Relaxed point defects in Ni7PdSi8 (P-1)

Each is one defect in a periodic cell, named by the atoms that it adds and removes. Nearby atoms may have rearranged, and its site needn't be the most stable one. Unless it was free, the lattice is the bulk crystal's, which may come from another functional.

One interstitial H atom (HNi14Pd2Si16), relaxed in r2SCAN with the lattice free:
33
Lattice="7.7263 -0.0068 -0.0021 -0.6187 7.6935 0.0035 -3.538 -3.8425 6.6703" pbc="T T T"
Si 4.838 0.361 0.84
Ni 2.581 1.171 0.835
Si 3.752 4.825 0.821
Pd 6.109 5.047 0.814
Ni 0.686 6.521 0.839
Si 0.266 0.934 0.852
Ni 4.85 2.632 0.851
Si 0.732 4.23 0.912
Ni 5.1 -1.233 2.5
Si -0.334 -0.97 2.54
Si 2.878 -0.4 2.49
Ni -1.337 1.141 2.511
Ni 0.962 2.583 2.491
Si 3.221 2.817 2.47
Si -1.261 3.387 2.533
Ni 2.228 5.01 2.512
Ni 1.31 -1.201 4.115
Si 4.78 0.393 4.074
Si 0.312 0.981 4.149
Ni 2.573 1.215 4.147
Ni 4.853 2.657 4.126
Si 0.666 4.212 4.118
Si 3.856 4.78 4.108
Ni -1.572 5.021 4.13
Si 2.796 -0.437 5.748
Ni 2.822 -2.701 5.804
Pd -2.567 -1.221 5.817
Si -0.206 -1.028 5.819
Ni -1.302 1.201 5.785
H -2.597 2.265 5.824
Ni 0.93 2.629 5.8
Si 3.184 2.909 5.771
Si -1.172 3.537 5.822

One interstitial He atom (HeNi28Pd4Si32), relaxed in r2SCAN with the lattice free:
65
Lattice="-4.1525 3.8603 6.7817 8.3227 -7.7051 -0.0223 2.8504 11.4593 6.7834" pbc="T T T"
Si 4.348 -2.831 0.842
Ni 1.36 -1.187 0.859
Si 0.331 0.831 0.883
Si 2.882 -0.39 2.535
Ni 5.087 -1.224 2.56
Ni 0.958 2.618 2.568
Si 7.028 -4.253 2.684
Ni 5.473 -5.016 4.236
Si 4.478 -2.9 4.17
Ni 6.761 -2.649 4.245
Ni 1.303 -1.19 4.157
Ni 8.986 -1.217 4.191
Si 4.779 0.408 4.174
Si 0.314 1.017 4.241
Si 7.967 0.964 4.225
Ni 2.563 1.241 4.168
Ni 4.828 2.653 4.212
Si 0.658 4.203 4.237
Si 3.807 4.751 4.193
Si 2.733 -0.38 5.742
Pd 5.141 -1.231 5.895
Si 7.489 -1.04 5.921
Ni 6.374 1.166 5.874
Ni 0.938 2.635 5.912
Ni 8.583 2.585 5.91
Si 3.24 2.85 5.885
Si 6.373 3.436 5.922
Si -1.281 3.467 5.937
Ni 2.184 4.948 5.918
Pd 4.467 6.404 5.923
Si 2.114 7.219 5.876
He 3.392 -1.244 7.59
Pd 2.557 1.196 7.616
Ni 4.85 2.685 7.629
Si 0.668 4.188 7.625
Si 8.35 4.171 7.611
Ni -1.556 5.026 7.637
Ni 6.088 4.98 7.63
Si -0.467 8.687 7.633
Pd 1.892 8.853 7.627
Si 4.97 0.436 7.671
Si 3.785 4.759 7.661
Ni 8.22 6.446 7.65
Ni 0.655 6.463 7.659
Si 4.25 8.017 7.687
Si 6.385 3.44 9.314
Ni 2.198 4.965 9.326
Ni 4.452 6.397 9.319
Si 6.704 6.596 9.325
Si -0.94 6.673 9.299
Ni 0.26 10.293 9.343
Si 3.221 2.854 9.356
Si 2.241 7.21 9.361
Ni 5.7 8.786 9.351
Ni -1.95 8.863 9.371
Si 2.54 10.501 9.368
Ni 1.539 12.607 9.393
Ni 6.07 5.01 11.005
Si 4.136 7.983 10.99
Ni 1.937 8.831 10.982
Si -0.046 11.904 10.975
Ni 5.684 8.741 12.602
Si 6.734 6.656 12.655
Si 2.663 10.456 12.677
Ni 1.556 12.66 12.675

One interstitial N atom (NNi28Pd4Si32), relaxed in r2SCAN with the lattice free:
65
Lattice="-4.2091 3.9135 6.5765 8.4377 -7.8157 -0.0196 2.9252 11.6594 6.5767" pbc="T T T"
Si 4.445 -2.917 0.803
Ni 1.324 -1.215 0.833
Si 0.238 0.912 0.851
Si 2.949 -0.477 2.444
Ni 0.93 2.651 2.438
Si 7.15 -4.383 2.493
Ni 5.176 -1.262 2.479
Ni 1.334 -1.212 4.031
Si 4.82 0.412 4.031
Ni 2.601 1.199 4.016
Ni 4.863 2.678 3.964
Si 3.898 4.762 3.969
Ni 5.556 -5.085 4.087
Si 4.549 -2.965 4.066
Ni 6.836 -2.746 4.092
Si 0.329 0.996 4.078
Si 0.605 4.258 4.115
Ni 9.063 -1.251 4.202
Si 8.103 0.897 4.194
Ni 6.356 1.291 5.625
Ni 2.291 4.977 5.643
Si 2.285 7.311 5.645
Si 2.816 -0.45 5.653
Ni 0.968 2.651 5.708
Ni 8.703 2.661 5.685
Si 3.294 2.884 5.661
Si 6.42 3.521 5.688
Pd 4.589 6.483 5.69
Pd 5.191 -1.242 5.767
Si -1.298 3.442 5.757
Si 7.541 -1.136 5.888
Si 4.952 0.466 7.447
Pd 2.593 1.222 7.376
Si 7.87 1.386 7.38
Ni 4.898 2.726 7.395
Si 0.64 4.255 7.378
Si 8.415 4.266 7.377
Si 3.848 4.828 7.423
Ni -1.707 4.933 7.411
Ni 6.172 5.061 7.401
Ni 1.177 6.416 7.377
Ni 8.459 6.534 7.413
N -0.436 7.459 7.425
Si 4.344 8.154 7.448
Pd 2.008 9.016 7.395
Si -1.038 6.796 8.944
Si 6.828 6.725 9.03
Si 3.276 2.891 9.109
Si 6.419 3.518 9.085
Ni 2.297 4.992 9.118
Ni 4.576 6.477 9.074
Si 2.397 7.269 9.092
Ni 5.833 8.918 9.065
Ni 0.256 10.484 9.098
Si 2.568 10.711 9.076
Ni 1.556 12.83 9.056
Ni -2.078 9.09 9.173
Si 4.211 8.17 10.637
Ni 1.977 8.978 10.57
Ni 6.157 5.125 10.718
Si -0.054 12.154 10.655
Si 6.822 6.806 12.273
Ni 5.779 8.92 12.291
Si 2.728 10.625 12.295
Ni 1.621 12.84 12.275

One interstitial C atom (CNi28Pd4Si32), relaxed in r2SCAN with the lattice free:
65
Lattice="-4.1167 3.8123 6.7444 8.3279 -7.712 0.0917 2.8748 11.401 6.7265" pbc="T T T"
Ni 5.464 -5.059 0.921
Si 4.338 -2.874 0.887
Ni 1.332 -1.17 0.898
Si 0.273 0.911 0.888
Ni 0.931 2.558 2.489
Si 7.063 -4.305 2.615
Ni 5.105 -1.263 2.589
Si 2.907 -0.431 2.56
Ni 1.339 -1.222 4.186
Si 0.307 0.983 4.213
Ni 2.574 1.12 4.236
Ni 4.885 2.542 4.244
Si 3.914 4.661 4.232
Ni 5.49 -5.037 4.271
Si 4.485 -2.914 4.259
Ni 6.75 -2.746 4.299
Ni 8.945 -1.29 4.326
Si 4.819 0.295 4.265
Si 7.977 0.905 4.302
Si 0.584 4.063 4.263
Si 3.154 2.814 5.784
Ni 2.156 4.916 5.822
Si 2.101 7.174 5.825
Si 2.784 -0.512 5.868
Ni 0.906 2.54 5.927
Si -1.315 3.41 5.919
Si 6.442 3.376 5.903
Pd 4.493 6.382 5.89
Si 7.495 -1.112 6.026
Ni 6.397 1.085 5.96
Ni 8.625 2.51 5.957
Pd 5.142 -1.291 6.082
Ni 4.742 2.746 7.294
Pd 2.573 1.12 7.599
Si 0.698 4.113 7.615
Si 8.336 4.069 7.64
Si 3.752 4.756 7.56
Ni -1.524 4.955 7.632
Ni 6.13 4.965 7.59
Si -0.468 8.582 7.63
Pd 1.906 8.761 7.606
Ni 0.682 6.376 7.659
Si 4.28 7.961 7.688
Si 5.057 0.554 7.847
C 5.175 2.225 9.113
Si 6.502 3.469 9.302
Ni 2.285 4.828 9.333
Ni 4.494 6.281 9.293
Si -0.884 6.513 9.345
Si 6.752 6.517 9.313
Si 2.292 7.09 9.334
Ni 0.279 10.216 9.277
Si 2.573 10.434 9.321
Ni 1.556 12.546 9.261
Si 3.294 2.707 9.353
Ni 5.745 8.688 9.351
Ni -1.839 8.614 9.537
Ni 2.035 8.737 10.936
Si 0.008 11.832 10.916
Ni 6.122 4.932 11.033
Si 4.225 7.874 10.982
Si 2.742 10.356 12.646
Ni 1.599 12.547 12.626
Si 6.814 6.538 12.698
Ni 5.75 8.625 12.69

One interstitial O atom (Ni28OPd4Si32), relaxed in r2SCAN with the lattice free:
65
Lattice="-4.1875 3.8936 6.6381 8.3912 -7.7852 -0.0159 2.9052 11.6061 6.6311" pbc="T T T"
Si 0.279 0.972 0.912
Ni 1.27 -1.095 1.021
Ni 2.934 -2.681 2.347
Si 7.144 -4.32 2.504
Ni 5.155 -1.198 2.51
Si 2.956 -0.365 2.478
Ni 0.98 2.669 2.49
Ni -1.277 1.197 2.629
Ni 5.478 -5.01 3.964
Si 4.5 -2.932 4.032
Ni 1.424 -1.298 3.998
Ni 6.811 -2.682 4.105
Ni 9.06 -1.213 4.075
Si 4.835 0.427 4.103
Si 8.062 0.965 4.127
Ni 4.917 2.683 4.117
Si 0.636 4.311 4.114
Si 3.893 4.793 4.091
Si 0.378 1.057 4.228
Ni 2.615 1.204 4.176
Si 2.802 -0.529 5.726
Ni 1.054 2.812 5.745
Si 2.14 7.326 5.731
Pd 5.175 -1.269 5.79
Si 7.539 -1.046 5.785
O -0.21 0.316 5.753
Ni 6.444 1.165 5.75
Ni 8.742 2.624 5.755
Si 3.325 2.938 5.756
Si 6.492 3.424 5.788
Si -1.234 3.504 5.797
Ni 2.227 5.04 5.778
Pd 4.469 6.471 5.792
Si 0.174 1.263 7.242
Pd 2.547 1.188 7.39
Si 4.947 0.415 7.498
Ni 4.919 2.687 7.454
Si 8.486 4.139 7.483
Si 0.679 4.297 7.457
Si 3.872 4.791 7.488
Ni 6.202 5.028 7.484
Ni -1.574 5.095 7.471
Ni 8.53 6.361 7.543
Ni 0.673 6.559 7.502
Si -0.437 8.761 7.466
Pd 1.905 8.986 7.497
Si 4.191 8.131 7.591
Si 6.79 6.782 8.975
Si 3.243 2.89 9.12
Si 6.477 3.439 9.124
Ni 2.234 5.017 9.126
Ni 4.54 6.436 9.081
Si -0.947 6.737 9.132
Si 2.324 7.26 9.146
Ni -1.961 8.943 9.156
Ni 0.3 10.386 9.197
Si 2.563 10.715 9.265
Ni 6.121 5.097 10.717
Si 4.298 8.056 10.705
Ni 2.021 8.918 10.73
Si -0.092 12.085 10.691
Si 6.925 6.7 12.381
Ni 5.824 8.811 12.404
Si 2.87 10.181 12.425
Ni 0.881 13.057 12.478

One interstitial F atom (FNi28Pd4Si32), relaxed in r2SCAN with the lattice free:
65
Lattice="-4.1852 3.9125 6.8045 8.3545 -7.7477 -0.0814 2.8631 11.5737 6.8243" pbc="T T T"
Ni 5.479 -5.028 0.837
Si 4.35 -2.841 0.794
Ni 1.315 -1.134 0.824
Si 0.26 0.968 0.899
Si 7.074 -4.295 2.533
Ni 5.034 -1.216 2.526
Si 2.831 -0.35 2.508
Ni 0.918 2.638 2.519
Ni 9.03 -1.247 4.122
Si 8.084 0.925 4.142
Ni 4.727 2.624 4.12
Ni 5.493 -4.999 4.188
Si 4.461 -2.87 4.165
Ni 6.749 -2.685 4.178
Ni 1.293 -1.108 4.18
Si 4.686 0.378 4.158
Ni 2.525 1.241 4.2
Si 0.639 4.222 4.225
Si 3.827 4.817 4.21
Si 0.28 1.062 4.258
Si 6.566 3.168 5.205
Ni 6.429 1.015 5.674
Si 7.511 -1.083 5.837
Pd 5.109 -1.223 5.913
Si 2.742 -0.39 5.85
Ni 0.912 2.708 5.926
Ni 8.65 2.651 5.869
Si 3.231 2.895 5.911
Ni 2.182 5.01 5.934
Si 2.104 7.287 5.896
Si -1.309 3.524 5.957
Pd 4.466 6.488 5.971
F 5.926 3.773 6.582
Si 4.957 0.503 7.617
Pd 2.513 1.238 7.597
Si 0.631 4.269 7.632
Ni -1.605 5.106 7.64
Si -0.539 8.79 7.62
Pd 1.846 8.965 7.643
Si 8.401 4.274 7.656
Ni 0.614 6.542 7.675
Si 4.239 8.166 7.696
Si 3.756 4.891 7.78
Ni 4.662 2.726 7.928
Ni 6.139 5.322 7.888
Si 6.417 3.531 9.346
Si -1.032 6.775 9.284
Si 2.204 7.306 9.311
Ni 5.708 8.935 9.343
Si 3.095 2.917 9.432
Ni 2.133 5.056 9.397
Ni 4.432 6.572 9.372
Si 6.74 6.803 9.378
Ni -1.983 8.963 9.403
Ni 0.245 10.424 9.377
Si 2.551 10.677 9.361
Ni 1.538 12.775 9.412
Ni 1.926 9.006 10.844
Ni 6.113 5.135 11.01
Si 4.223 8.213 11.002
Si -0.041 12.049 11.028
Si 6.752 6.801 12.661
Ni 5.689 8.907 12.709
Si 2.634 10.613 12.733
Ni 1.526 12.824 12.714
